Relaxed structures from a DFT study of the reaction Zn(CH3)2(g) → ZnCH3* + CH3* (dissociative adsorption; ZnCH3 goes to the As atom and CH3 to the Ga atom) at two top atoms that surface each other across a trough (bare Ga and bare As) on clean GaAs(110)

They can include metastable forms and reference structures, such as a clean host or a free molecule. Learned potentials proposed many of the starting structures, and made any amorphous part.

A slab (As30C2Ga30H18Zn), relaxed in r2SCAN+rVV10 with the first 24 atoms held:
81
Lattice="11.9806 0 0 0 11.2954 0 0 0 27.5" pbc="T T F"
H 0 0.529 6.033
H 3.994 0.529 6.033
H 7.987 0.529 6.033
H 1.997 3.73 6
H 5.99 3.73 6
H 9.984 3.73 6
H 0 6.176 6.033
H 3.994 6.176 6.033
H 7.987 6.176 6.033
H 1.997 9.378 6
H 5.99 9.378 6
H 9.984 9.378 6
As 0 1.412 7.282
As 3.994 1.412 7.282
As 7.987 1.412 7.282
Ga 1.997 2.824 7.282
Ga 5.99 2.824 7.282
Ga 9.984 2.824 7.282
As 0 7.06 7.282
As 3.994 7.06 7.282
As 7.987 7.06 7.282
Ga 1.997 8.472 7.282
Ga 5.99 8.472 7.282
Ga 9.984 8.472 7.282
Ga -0.001 5.571 9.24
Ga 3.997 5.57 9.24
Ga 7.984 5.571 9.24
Ga -0.001 11.223 9.244
Ga 3.991 11.223 9.244
Ga 7.99 11.224 9.245
As 1.997 4.163 9.293
As 5.991 4.156 9.293
As 9.983 4.162 9.293
As 1.996 9.808 9.292
As 5.99 9.813 9.288
As 9.984 9.808 9.292
As 0 1.322 11.267
As 3.991 1.321 11.266
As 7.991 1.321 11.267
Ga 1.998 2.744 11.265
Ga 5.991 2.738 11.265
Ga 9.983 2.744 11.266
As -0.001 6.955 11.269
As 3.996 6.96 11.267
As 7.984 6.96 11.267
Ga 1.995 8.377 11.255
Ga 5.99 8.387 11.251
Ga 9.984 8.377 11.256
As 1.999 9.822 13.237
As 9.981 9.824 13.239
As 5.991 9.859 13.222
As 5.99 4.131 13.264
As 2.003 4.168 13.274
As 9.978 4.169 13.274
Ga 0 5.583 13.335
Ga 4.016 5.575 13.321
Ga 7.964 5.575 13.323
Ga 0 11.238 13.324
Ga 3.985 11.263 13.338
Ga 7.996 11.265 13.341
Ga 2.002 2.32 14.834
Ga 9.978 2.323 14.836
Ga 1.974 8.013 14.819
Ga 5.994 8.049 14.785
Ga 10.007 8.013 14.818
Ga 5.988 2.442 15.034
As -0.001 1.136 15.483
As 3.985 1.123 15.495
As 7.994 1.129 15.499
As 0 6.798 15.498
As 7.981 6.849 15.455
As 4.004 6.85 15.45
H 6.867 4.106 16.325
H 5.023 4.024 16.397
C 5.968 4.048 16.945
H 6.034 3.271 17.705
Zn 5.933 5.888 17.659
H 6.04 8.388 18.057
C 5.921 7.511 18.696
H 4.977 7.613 19.235
H 6.734 7.514 19.425

A slab (As30C2Ga30H18Zn), relaxed in r2SCAN+rVV10 with the first 24 atoms held:
81
Lattice="11.9806 0 0 0 11.2954 0 0 0 27.5" pbc="T T F"
H 0 0.529 6.033
H 3.994 0.529 6.033
H 7.987 0.529 6.033
H 1.997 3.73 6
H 5.99 3.73 6
H 9.984 3.73 6
H 0 6.176 6.033
H 3.994 6.176 6.033
H 7.987 6.176 6.033
H 1.997 9.378 6
H 5.99 9.378 6
H 9.984 9.378 6
As 0 1.412 7.282
As 3.994 1.412 7.282
As 7.987 1.412 7.282
Ga 1.997 2.824 7.282
Ga 5.99 2.824 7.282
Ga 9.984 2.824 7.282
As 0 7.06 7.282
As 3.994 7.06 7.282
As 7.987 7.06 7.282
Ga 1.997 8.472 7.282
Ga 5.99 8.472 7.282
Ga 9.984 8.472 7.282
Ga 0 5.569 9.239
Ga 3.997 5.571 9.241
Ga 7.984 5.571 9.241
Ga 0 11.223 9.243
Ga 3.994 11.223 9.242
Ga 7.987 11.223 9.242
As 1.998 4.16 9.293
As 5.99 4.155 9.297
As 9.982 4.161 9.293
As 1.996 9.811 9.29
As 5.99 9.81 9.292
As 9.984 9.811 9.29
As 0 1.32 11.268
As 3.994 1.318 11.267
As 7.987 1.318 11.267
Ga 1.998 2.741 11.264
Ga 5.99 2.738 11.273
Ga 9.982 2.741 11.264
As 0 6.958 11.262
As 3.992 6.964 11.265
As 7.988 6.964 11.265
Ga 1.993 8.382 11.253
Ga 5.99 8.383 11.256
Ga 9.988 8.382 11.253
As 1.995 9.817 13.242
As 5.99 9.819 13.25
As 9.985 9.817 13.242
As 2.001 4.177 13.261
As 5.99 4.169 13.254
As 9.979 4.177 13.261
Ga 0 5.592 13.33
Ga 4.004 5.599 13.332
Ga 7.976 5.598 13.331
Ga 0 11.238 13.325
Ga 3.993 11.232 13.317
Ga 7.987 11.232 13.318
Ga 1.986 2.349 14.834
Ga 9.994 2.349 14.834
Ga 1.99 7.996 14.815
Ga 5.99 7.997 14.823
Ga 9.99 7.996 14.815
Ga 5.99 2.526 15.035
As 3.986 1.148 15.44
As 7.994 1.148 15.44
As 0 1.143 15.489
As 0 6.801 15.488
As 3.989 6.814 15.488
As 7.991 6.814 15.487
H 6.009 4.411 16.24
C 5.989 3.716 17.09
Zn 5.99 1.741 17.524
H 5.083 4.002 17.634
H 6.879 3.993 17.664
H 5.985 10.613 18.13
C 5.991 0.238 18.716
H 6.881 0.241 19.347
H 5.107 0.247 19.356
